Relaxed surfaces of Cs2Cu2SnSe2S2 (C2/c)

Miller indices refer to the conventional cell with roughly a = 6.0 Å, b = 24.8 Å, c = 7.8 Å, beta = 112.7°. A slab's termination, or an adsorbate's site, needn't be the most stable one. Unless it was free, the lattice is the bulk crystal's, which may come from another functional.

A (021) slab (8 Cs, 8 Cu, 8 S, 8 Se and 4 Sn atoms), relaxed in r2SCAN+rVV10:
36
Lattice="6.0966 0 0 0.0891 14.2211 0 0 0 27.2161" pbc="T T F"
Se 2.149 2.328 8.317
Cs 0.622 5.811 8.278
Cs 2.529 12.789 8.468
S 0.879 9.563 8.616
Cu 3.81 2.928 9.731
Se 3.636 6.861 9.916
Cu 5.351 10.07 9.919
S 5.603 14.026 10.035
Sn 0.78 1.782 10.39
Sn 2.292 8.955 10.477
Se 5.46 3.804 11.019
Cu 3.865 0.625 11.135
S 3.716 10.826 11.086
Cu 5.313 7.676 11.203
S 2.186 1.245 12.311
Se 0.908 8.354 12.542
Cs 2.323 4.922 12.797
Cs 0.819 12.198 12.821
Cs 5.367 2.023 14.395
Cs 3.862 9.299 14.419
Se 5.278 5.867 14.674
S 4 12.977 14.905
Cu 0.873 6.545 16.013
S 2.469 3.395 16.13
Cu 2.321 13.596 16.081
Se 0.726 10.417 16.197
Sn 3.893 5.266 16.739
Sn 5.406 12.439 16.826
S 0.583 0.195 17.182
Cu 0.835 4.152 17.298
Se 2.55 7.36 17.3
Cu 2.376 11.293 17.485
S 5.307 4.658 18.6
Cs 3.657 1.433 18.748
Cs 5.564 8.41 18.938
Se 4.036 11.893 18.899

A (010) slab (4 Cs, 4 Cu, 4 S, 4 Se and 2 Sn atoms), relaxed in r2SCAN+rVV10:
18
Lattice="6.0966 0 0 -2.9592 7.184 0 0 0 25.6122" pbc="T T F"
Cs -0.74 1.796 8.185
Se 2.232 3.849 8.255
Se -0.574 6.927 8.255
Cu -2.219 5.388 8.431
Sn 0.829 5.388 9.712
S -0.572 4.011 11.15
Cu -2.219 5.388 11.076
S 2.229 6.765 11.15
Cs 2.309 1.796 11.48
Cs 0.829 5.388 14.132
S 0.908 0.419 14.463
Cu -0.74 1.796 14.536
S 3.709 3.173 14.463
Sn 2.309 1.796 15.9
Cu -0.74 1.796 17.182
Se 3.711 0.257 17.357
Se 0.906 3.335 17.357
Cs -2.219 5.388 17.427

A (13-2) slab (16 Cs, 16 Cu, 16 S, 16 Se and 8 Sn atoms), relaxed in r2SCAN+rVV10 with the first 32 atoms held:
72
Lattice="11.6995 0 0 4.4817 13.4967 0 0 0 29.1276" pbc="T T F"
S 10.733 9.772 11.981
Cs 14.624 9.933 12.3
S 6.816 9.586 12.387
Se 13.433 6.311 12.509
Cs 5.331 6.184 12.643
Cu 11.181 6.313 12.702
Se 8.928 6.165 12.827
Se 9.99 2.659 12.896
Cu 7.737 2.511 13.021
Cs 1.887 2.64 13.08
Se 5.484 2.513 13.215
S 4.883 12.735 13.336
Cs 8.775 12.388 13.423
S 12.666 12.549 13.742
Cu 11.181 8.798 13.839
Sn 10.143 0.434 14.129
Sn 13.586 6.833 14.998
Cu 5.331 11.965 15.288
S 3.846 8.215 15.385
Cs 7.737 8.375 15.704
S 11.628 8.029 15.791
Se 6.546 4.753 15.913
Cs 10.143 4.626 16.047
Cu 4.293 4.755 16.106
Se 2.04 4.608 16.232
Se 3.102 1.101 16.3
Cu 0.849 0.954 16.425
Cs 6.699 1.083 16.484
Se 10.296 0.956 16.619
S 9.695 11.177 16.741
Cs 13.586 10.83 16.827
S 5.778 10.991 17.147
Sn 4.112 9.831 8.592
S 5.999 11.292 8.564
Se 4.176 7.305 8.943
Cs 9.959 11.605 8.905
S 13.784 10.905 8.952
Cu 6.422 7.531 9.128
Se 8.645 7.929 9.079
Se 12.795 4.182 9.308
Cs 12.282 7.654 9.299
Cu 3.315 4.744 9.377
Se 5.566 4.334 9.46
Cu 2.417 2.397 9.641
Cs 9.131 4.206 9.688
Cs 11.162 0.364 9.96
S 7.408 0.854 9.95
S 3.512 0.665 10.257
Cu 6.354 10.28 10.41
Sn 5.437 2.097 10.673
Sn 8.78 8.38 11.584
Cu 7.77 0.049 11.895
Cu 4.259 7.217 17.232
Sn 7.731 12.384 17.543
Sn 6.593 5.17 18.455
Cu 10.157 10.484 18.717
S 8.518 6.602 18.87
S 4.622 6.412 19.177
Cs 12.567 6.903 19.167
Cs 2.899 3.061 19.439
Cu 9.613 4.87 19.486
Se 6.463 2.933 19.668
Cu 8.715 2.522 19.75
Se 10.934 3.084 19.82
Cs 15.929 13.109 19.828
Se 7.866 12.834 20.049
Cu 10.09 13.232 20
Cs 6.552 9.158 20.223
S 14.427 9.858 20.176
Se 12.335 13.459 20.185
Sn 12.399 10.932 20.536
S 10.512 9.471 20.564

A (131) slab (12 Cs, 12 Cu, 12 S, 12 Se and 6 Sn atoms), relaxed in r2SCAN+rVV10 with the first 18 atoms held:
54
Lattice="11.5593 0 0 -4.395 13.5252 0 0 0 25.8535" pbc="T T F"
Sn 4.465 7.143 11.628
Cu 1.074 12.251 11.906
Se 2.44 8.655 11.958
Cs -1.315 8.567 12.288
Cs 7.857 4.807 12.634
Se 6.49 8.372 12.568
S -0.064 5.086 12.696
S 4.218 5.035 12.807
Cu 2.077 5.163 12.799
S 3.327 1.334 13.046
Cu 5.469 1.206 13.054
S 7.61 1.282 13.157
Cs -0.311 1.562 13.219
Se -3.34 11.522 13.286
Cs 4.465 11.327 13.566
Cu 2.077 7.643 13.947
Se 0.711 11.239 13.895
Sn -1.315 12.751 14.225
Se 7.07 10.255 8.481
Sn -2.568 8.671 8.582
Cs 3.303 10.194 8.734
Se -0.362 9.661 8.801
S 8.804 6.361 9.089
Cu 6.681 6.502 9.224
S 4.557 6.661 9.255
Cs 0.864 6.126 9.417
S 0.537 2.756 9.525
S 7.829 3.002 9.633
Cu 9.972 3.16 9.592
Cu 10.995 0.955 9.763
Se 1.386 13.114 9.843
Cs 4.182 3.043 9.901
Cs -2.17 12.729 10.006
Se 5.344 12.715 10.363
Cu 6.823 9.209 10.479
Sn 7.821 0.86 10.735
Sn -0.275 5.509 15.118
Cu 7.887 10.685 15.375
Se -2.194 7.179 15.49
Cs 5.32 7.165 15.847
Cs 3.364 3.325 15.952
Se 1.764 6.78 16.01
Cu 8.109 5.414 16.091
S -0.283 3.367 16.22
Cu 9.133 3.209 16.262
S 7.008 3.613 16.328
Cs 6.682 0.243 16.437
S -1.407 13.233 16.598
Cu -3.531 13.392 16.63
S 10.301 0.008 16.765
Cs -0.152 9.7 17.12
Se 3.512 10.233 17.052
Sn 5.719 11.223 17.271
Se 7.64 9.639 17.373

A (110) slab (12 Cs, 12 Cu, 12 S, 12 Se and 6 Sn atoms), relaxed in r2SCAN+rVV10:
54
Lattice="7.7696 0 0 1.161 12.5926 0 0 0 32.2581" pbc="T T F"
Cs 0.562 2.707 8.479
Se 6.321 5.752 8.451
S 1.532 12.157 9.19
Cs 4.348 9 9.287
Sn 4.534 4.404 9.382
Se 2.375 5.698 9.705
S 5.008 2.078 9.957
Cu 1.155 10.373 10.226
Cu 7.399 12.384 10.181
Cu 3.187 1.914 11.074
S 5.721 11.677 11.373
Se 0.87 8.535 11.481
Cu 3.31 5.22 11.717
Cs 7.236 5.33 12
S 1.296 2.079 12.065
Sn 6.724 9.817 12.572
Se 4.844 8.087 12.837
Cs 2.853 11.336 13.234
Cs 5.946 1.367 13.751
Se 4.014 4.692 13.801
Sn 2.118 3.004 14.142
S 7.49 10.611 14.749
Cu 5.592 7.667 14.931
Cs 1.8 7.567 14.981
Se 7.983 4.254 15.294
S 2.898 1.199 15.56
Cu 5.593 10.259 15.676
Cu 1.015 1.072 16.582
S 3.711 10.132 16.698
Se 6.395 7.077 16.964
Cu 1.017 3.664 17.327
Cs 4.808 3.764 17.277
S 6.888 0.72 17.509
Sn 4.491 8.326 18.116
Se 2.595 6.638 18.457
Cs 8.432 9.964 18.507
Cs 4.917 12.587 19.024
Se 1.765 3.244 19.421
Sn 7.655 1.514 19.686
S 5.313 9.252 20.193
Cs 7.143 6 20.258
Cu 3.299 6.111 20.541
Se 5.739 2.796 20.777
S 2.049 12.246 20.885
Cu 3.421 9.417 21.184
Cu 5.454 0.958 22.032
Cu 8.141 11.539 22.078
S 1.601 9.253 22.301
Se 4.233 5.633 22.553
Sn 2.075 6.927 22.876
Cs 2.261 2.33 22.971
S 6.238 11.766 23.068
Se 8.057 5.579 23.807
Cs 6.047 8.624 23.779

A (010) slab (4 Cs, 4 Cu, 4 S, 4 Se and 2 Sn atoms), relaxed in r2SCAN+rVV10:
18
Lattice="6.0966 0 0 -2.9592 7.184 0 0 0 25.9536" pbc="T T F"
Cs -2.219 5.388 8.195
S 3.927 0.396 8.467
S 0.69 3.196 8.467
Cu 2.309 1.796 8.628
Sn -0.74 1.796 9.83
Cu 2.309 1.796 11.299
Se 0.634 0.274 11.358
Se 3.983 3.318 11.358
Cs 0.829 5.388 11.499
Cs -0.74 1.796 14.455
Se 2.203 3.866 14.596
Se -0.545 6.91 14.596
Cu -2.219 5.388 14.654
Sn 0.829 5.388 16.123
Cu -2.219 5.388 17.326
S -0.601 3.988 17.487
S 2.259 6.788 17.487
Cs 2.309 1.796 17.758

A (152) slab (20 Cs, 20 Cu, 20 S, 20 Se and 10 Sn atoms), relaxed in r2SCAN+rVV10 with the first 34 atoms held:
90
Lattice="14.2214 0 0 3.5341 16.3925 0 0 0 28.1844" pbc="T T F"
Cu 13.602 4.422 12.121
Se 5.88 1.204 12.314
Cs 2.067 1.025 12.42
Se 10.393 5.991 12.645
S 13.013 2.429 12.654
Cu 6.55 5.818 12.735
Sn 12.457 7.487 12.661
Cs 8.44 13.988 12.802
Cs 9.316 2.404 13.077
Cu 11.205 10.574 13.143
Sn 5.299 8.906 13.217
Se 7.362 10.401 13.234
S 4.743 13.963 13.225
Cs 15.688 15.367 13.458
Se 11.875 15.188 13.565
Cu 4.153 11.97 13.757
S 14.347 12.017 14
S 3.37 10.019 14.184
Cu 13.564 10.066 14.427
Se 5.842 6.848 14.619
Cs 2.029 6.669 14.726
S 12.975 8.073 14.96
Cu 6.512 11.462 15.041
Se 10.355 11.635 14.95
Sn 12.418 13.13 14.967
Cs 4.867 3.239 15.107
Cs 9.278 8.048 15.383
Cu 11.167 16.218 15.449
S 1.17 3.214 15.53
Sn 5.261 14.549 15.523
Se 7.324 16.045 15.54
Cs 12.116 4.618 15.764
Se 8.303 4.439 15.871
Cu 0.581 1.221 16.063
Cs 8.512 2.693 8.187
S 4.778 2.713 8.635
Se 10.957 15.542 8.578
Se 11.941 3.928 8.944
Cs 1.44 4.233 9.032
Sn 8.879 14.224 8.957
Cu 4.016 0.771 9.067
S 6.744 15.203 9.315
S 0.326 0.904 9.39
Se 9.177 11.925 9.681
Cu 3.393 15.236 9.791
Cu 15.204 14.979 10.008
S 16.579 13.361 10.115
Se 10.376 0.412 10.241
Sn 12.514 1.839 10.311
Cs 5.444 11.991 10.286
Cu 6.463 0.169 10.372
Cs 8.518 8.271 10.473
Cs 12.638 13.035 10.709
Sn 5.32 3.292 10.912
Se 7.41 4.746 10.935
Cu 11.301 4.933 10.858
S 4.763 8.374 10.912
Cs 15.695 10.005 11.25
Se 11.899 9.541 11.253
Cu 4.23 6.366 11.463
S 14.399 6.387 11.738
S 3.438 4.423 11.933
S 10.746 1.221 16.251
S 17.539 15.649 16.446
Cu 13.487 15.67 16.721
Cs 16.244 12.031 16.935
Se 5.818 12.495 16.931
Se 6.773 0.898 17.25
Cu 2.882 0.711 17.326
Sn 8.863 2.351 17.272
S 12.954 13.662 17.272
Cs 5.079 9.001 17.476
Cs 9.2 13.765 17.711
Cu 7.72 5.474 17.813
Sn 1.67 3.804 17.874
Se 3.807 5.231 17.944
Cs 12.273 10.045 17.899
S 15.36 8.675 18.07
Cu 2.513 7.057 18.177
Cu 14.324 6.8 18.394
Se 8.54 10.111 18.503
S 13.857 4.739 18.794
S 10.973 6.833 18.87
Cu 10.167 4.872 19.118
Cs 12.743 1.411 19.153
Se 2.242 1.716 19.24
Sn 8.838 7.812 19.228
S 9.405 2.931 19.55
Se 6.76 6.494 19.607
Cs 5.671 2.951 19.997

A (12-1) slab (20 Cs, 20 Cu, 20 S, 20 Se and 10 Sn atoms), relaxed in r2SCAN+rVV10 with the first 32 atoms held:
90
Lattice="7.8392 0 0 2.9592 26.9699 0 0 0 29.0968" pbc="T T F"
Se 6.112 8.377 12.228
Cs 5.269 4.78 12.647
Cu 4.049 11.321 12.556
Cu 6.749 18.136 12.589
Cs 7.969 11.678 12.718
Se 8.606 21.468 13.093
S 6.142 14.695 13.279
S 3.437 24.602 13.275
Se 8.812 17.829 13.462
Cs 6.489 0.65 13.836
Cs 1.35 7.548 13.907
Cu 2.57 1.006 13.999
Cu 2.829 21.161 13.966
Se 0.507 3.95 14.326
S 3.442 10.573 14.472
Sn 7.969 15.679 14.539
Sn 5.269 8.976 14.557
S 1.957 14.083 14.625
Se 4.892 20.705 14.771
Cu 2.57 3.494 15.131
Cu 2.829 23.649 15.098
Cs 4.049 17.108 15.19
Cs 6.749 24.005 15.26
Se 4.426 6.826 15.635
S 1.962 0.053 15.822
S 7.097 9.96 15.817
Se 4.633 3.187 16.004
Cs 5.269 12.977 16.379
Cs 7.969 19.875 16.45
Cu 6.489 6.519 16.508
Cu 9.189 13.334 16.541
Se 7.126 16.278 16.869
Se 6.393 20.107 8.449
S 7.571 26.706 8.408
Cs 6.849 10.005 8.715
Cs 4.179 3.007 8.77
Cu 8.754 24.984 8.827
Se 6.289 6.596 9.091
S 9.03 12.562 9.55
S 7.308 16.14 9.466
Se 10.089 23.332 9.63
Cu 7.057 4.593 9.828
Se 2.521 8.606 9.835
Cs 9.816 19.86 9.814
Cs 4.098 26.515 9.846
Sn 6.203 18.187 9.875
Sn 2.901 11.073 9.999
Cu 8.407 6.651 10.063
Cu 4.619 7.691 10.478
Cu 7.529 26.3 10.495
S 7.404 2.617 10.581
S 4.879 12.195 10.785
Se 2.413 5.564 10.911
Cs 2.892 15.165 11.259
Cs 5.522 22.371 11.318
Cu 6.771 15.401 11.381
Se 4.626 18.483 11.823
S 3.099 1.729 12.036
Sn 1.374 3.45 11.965
Sn 9.365 23.719 12.052
S 7.48 25.221 12.329
S 8.718 26.404 16.768
Sn 3.873 0.936 17.045
Sn 4.025 21.205 17.131
S 10.14 22.927 17.061
Se 0.773 6.172 17.274
Cu 6.467 9.254 17.716
Cs 7.716 2.284 17.779
Cs 2.508 9.491 17.837
Se 2.987 19.092 18.186
S 8.36 12.461 18.312
S 5.835 22.039 18.516
Cu 8.62 16.964 18.619
Cu 8.669 25.325 18.602
Cu 4.831 18.005 19.034
Sn 2.498 13.582 19.098
Sn 7.035 6.468 19.222
Cs 3.422 4.795 19.283
Se 2.878 16.049 19.262
Cu 6.182 20.062 19.269
Cs 4.26 25.11 19.251
Se 3.149 1.323 19.466
S 4.209 12.093 19.547
S 5.93 8.516 19.631
Se 6.949 18.06 20.006
Cs 9.06 21.648 20.327
Cu 7.444 26.641 20.27
Cs 6.389 14.65 20.382
Se 6.846 4.548 20.648
S 8.627 24.919 20.689

A (120) slab (20 Cs, 20 Cu, 20 S, 20 Se and 10 Sn atoms), relaxed in r2SCAN+rVV10 with the first 32 atoms held:
90
Lattice="7.7696 0 0 -3.1256 27.0116 0 0 0 29.2431" pbc="T T F"
S -0.761 19.278 12.36
Cu 1.541 1.947 12.614
Cu 1.139 22.278 12.647
Cs 5.024 22.406 12.706
Cs -0.022 15.808 12.778
S -0.445 5.423 13.12
Se 4.655 8.557 13.313
Se -0.814 25.513 13.369
S 7.411 1.635 13.561
Cs 3.863 18.262 13.904
Cs -1.183 11.664 13.975
Cu 2.702 11.792 14.035
Cu 5.425 5.112 14.068
S 4.601 14.792 14.322
Sn -0.022 19.803 14.612
Se 1.91 21.466 14.612
Se 3.092 24.934 14.631
Sn -2.746 26.596 14.631
S 3.526 4.596 14.921
Cu 5.425 7.596 15.209
Cu 2.702 14.276 15.175
Cs 4.264 1.126 15.339
Cs 1.541 7.724 15.268
S 0.716 17.752 15.682
Se 3.472 10.831 15.93
Se -1.954 20.886 15.874
S 0.802 13.965 16.123
Cs 0.38 3.579 16.466
Cs -0.022 23.993 16.537
Cu -1.183 17.441 16.629
Cu 3.863 24.122 16.596
S 1.118 0.11 16.883
Se 0.19 11.013 8.424
Cs 1.09 14.371 8.735
S 1.674 3.78 8.798
Cs -1.528 20.632 8.856
Cu -0.632 9.042 9.146
S -1.504 17.407 9.209
Se -1.735 26.615 9.212
Se 4.106 23.466 9.396
Cs 3.923 10.257 9.697
S 6.09 7.265 9.782
Cu 5.747 15.464 9.848
Sn 2.087 1.859 9.958
Sn 2.301 21.923 10.02
Cs 6.202 3.889 10.087
Cu 4.329 17.508 10.167
S 3.006 19.506 10.307
Cu 0.613 10.673 10.627
Se 5.652 13.344 10.617
Se 0.224 23.335 10.832
Cu -1.131 25.535 11.119
S 2.768 16.375 11.179
Cs 2.55 26.243 11.177
Cu 1.146 19.336 11.367
Cs 2.697 5.932 11.514
S 3.538 2.216 11.852
Se 1.902 12.53 12.02
Sn 6.687 7.599 12.1
Sn 3.788 14.321 12.052
Se 0.924 9.16 12.322
Se -0.566 10.228 16.921
Sn 1.44 11.789 17.143
Sn 4.338 5.066 17.191
Se 6.225 6.858 17.223
S 4.589 17.172 17.391
Cs 5.43 13.456 17.729
Cu 6.981 0.052 17.876
S 5.359 3.013 18.064
Cs 2.451 20.156 18.066
Cu -1.637 20.864 18.125
Se 4.777 23.064 18.411
Se 2.475 6.044 18.626
Cu -0.256 8.715 18.616
S 1.995 26.894 18.936
Cu 3.798 1.88 19.077
Cs 1.925 15.499 19.156
Sn 2.7 24.476 19.223
Sn -1.73 17.529 19.285
Cu 2.38 3.924 19.396
Cs 4.204 9.131 19.546
S 2.037 12.123 19.461
Se 0.896 22.934 19.847
S 1.861 1.981 20.035
Se -1.033 19.785 20.031
Cu 0.99 10.346 20.097
S -1.317 15.608 20.445
Cs -1.24 25.767 20.387
Cs 7.037 5.017 20.508
Se 0.167 8.375 20.819

A (15-3) slab (20 Cs, 20 Cu, 20 S, 20 Se and 10 Sn atoms), relaxed in r2SCAN+rVV10 with the first 36 atoms held:
90
Lattice="14.2214 0 0 -3.7251 16.5155 0 0 0 27.9373" pbc="T T F"
Se 1.291 14.295 11.864
Cu -2.552 14.234 12.05
S 7.597 0.886 12.069
Cs 3.9 1.163 12.389
S 8.527 12.603 12.443
Sn 10.456 11.131 12.528
Cu 4.499 12.806 12.585
Se -3.261 16.287 12.68
Cs 6.7 4.624 12.767
Cs 7.148 16.233 12.881
Se 2.887 4.571 12.969
Cu 9.349 8.051 13.064
Sn 3.392 9.727 13.121
S 5.321 8.254 13.206
Cs -0.548 3.178 13.26
S 9.976 3.456 13.58
Cu 2.179 6.623 13.599
Se 12.557 6.563 13.785
Se 1.329 8.644 14.153
Cu 11.707 8.583 14.338
S 3.91 11.751 14.357
S 8.565 6.952 14.732
Cs 0.213 12.028 14.677
Sn 10.494 5.48 14.817
Cu 4.538 7.155 14.873
Se 10.999 10.636 14.968
Cs 3.013 15.489 15.056
Cs 7.186 10.582 15.17
Se -0.8 15.435 15.258
Cu 9.387 2.401 15.353
Sn 3.43 4.076 15.409
S 5.359 2.604 15.494
Cs 9.986 14.043 15.548
Cu 2.217 0.973 15.888
S 6.289 14.321 15.869
Se 12.596 0.912 16.073
Cs 6.584 16.138 8.318
Se 2.784 15.926 8.377
S 8.884 3.052 8.634
Cs -0.677 14.303 8.74
Cu 5.517 1.378 8.872
Sn 6.91 4.364 8.899
S 9.838 14.806 9.032
Se 2.118 1.161 9.132
Se 4.552 3.419 9.086
Cu 1.838 3.403 9.516
S 7.319 6.495 9.724
Cu -0.659 3.479 9.808
Se 0.617 5.326 9.806
Sn -0.033 0.316 10.21
S 12.266 1.81 10.156
Cs 3.776 6.774 10.182
Cu 8.014 1.99 10.277
Cs 6.717 10.3 10.5
Cs 10.706 5.431 10.553
Se 2.887 10.238 10.664
Cu 9.33 13.744 10.815
Sn 3.322 15.378 10.795
S 5.27 13.94 10.927
Cs -0.53 8.676 10.993
S 9.958 9.09 11.299
Cu 2.22 12.301 11.318
Se -1.689 12.195 11.525
Se 1.353 3.012 16.412
Cu 11.666 2.906 16.62
S 3.928 6.117 16.638
Cs 0.194 6.53 16.944
S 8.617 1.267 17.01
Cu 4.556 1.463 17.122
Sn 6.838 16.344 17.143
Se 10.999 4.969 17.273
Cs 7.169 4.907 17.437
Cs 3.18 9.776 17.385
Cu 5.872 13.217 17.66
Sn -0.302 14.89 17.727
Cs 10.11 8.432 17.756
S 1.62 13.397 17.781
Se -0.952 9.881 18.132
Cu 0.324 11.728 18.13
S 6.567 8.712 18.213
Cu -2.174 11.804 18.421
Se -2.453 14.046 18.805
S 4.048 0.401 18.905
Se 9.334 11.787 18.851
Sn 6.976 10.843 19.039
Cu 8.369 13.829 19.065
Cs 0.342 0.903 19.197
S 5.002 12.155 19.303
Cs 3.577 15.585 19.62
Se 7.377 15.796 19.561

A (171) slab (16 Cs, 16 Cu, 16 S, 16 Se and 8 Sn atoms), relaxed in r2SCAN+rVV10 with the first 34 atoms held:
72
Lattice="11.5593 0 0 5.1575 18.0692 0 0 0 29.3821" pbc="T T F"
Cs 8.238 16.344 12.288
Se 16.043 16.058 12.473
Cu 10.245 6.464 12.77
S 8.103 6.586 12.811
S 12.386 6.496 12.894
Sn 7.857 4.188 13.099
Cs 4.465 6.731 13.057
Cu 5.469 1.827 13.337
Cu 11.629 14.858 13.471
Sn 9.241 12.497 13.71
Cs 12.633 9.955 13.751
S 4.712 10.189 13.915
S 8.995 10.099 13.998
Cu 6.853 10.221 14.039
Se 1.055 0.627 14.336
Cs 8.86 0.341 14.52
Se 7.216 13.77 14.59
Se 5.106 0.135 14.792
Cs 15.021 13.564 14.862
Se 11.266 13.277 15.046
Cu 5.469 3.684 15.343
S 3.327 3.805 15.384
S 7.61 3.715 15.467
Cs 11.248 3.95 15.631
Sn 3.08 1.407 15.672
Cu 5.85 17.116 15.911
Cu 6.853 12.077 16.045
Cs 7.857 7.174 16.325
Sn 4.465 9.717 16.284
S 11.495 7.408 16.488
S 4.218 7.318 16.572
Cu 13.636 7.44 16.613
Se 12.996 15.916 16.909
Cs 9.241 15.629 17.094
Se 10.579 6.252 9.231
Cs 7.034 5.654 9.323
Se 3.031 5.737 9.533
Cu 4.323 7.566 9.701
S 5.402 9.331 10.179
S 12.684 9.496 10.339
Cu 3.269 9.656 10.374
Sn 12.637 7.082 10.49
Cs 9.023 9.381 10.538
Cu 10.254 4.704 10.843
S 13.68 12.933 11.141
Cs 5.679 12.475 11.292
S 9.412 12.993 11.347
Cu 11.55 12.977 11.319
Sn 13.906 15.245 11.629
Se 5.783 3.429 11.791
Cs 2.02 3.314 11.959
Se 11.909 16.654 12.083
Se 9.869 2.926 12.19
Se 14.012 10.978 17.192
Se 5.571 15.32 17.299
Cs 10.302 10.59 17.423
Se 6.538 10.475 17.591
Sn 15.132 16.728 17.753
S 2.91 0.911 18.035
Cu 0.772 0.927 18.063
Cs 6.643 1.429 18.09
S 10.201 0.972 18.241
Cu 13.627 9.2 18.539
Cs 3.298 4.524 18.844
Sn 11.244 6.823 18.892
Cu 9.053 4.248 19.008
S 11.197 4.408 19.043
S 6.92 4.573 19.203
Cu 7.999 6.338 19.681
Se 9.291 8.167 19.849
Cs 5.288 8.25 20.06
Se 13.302 7.653 20.151
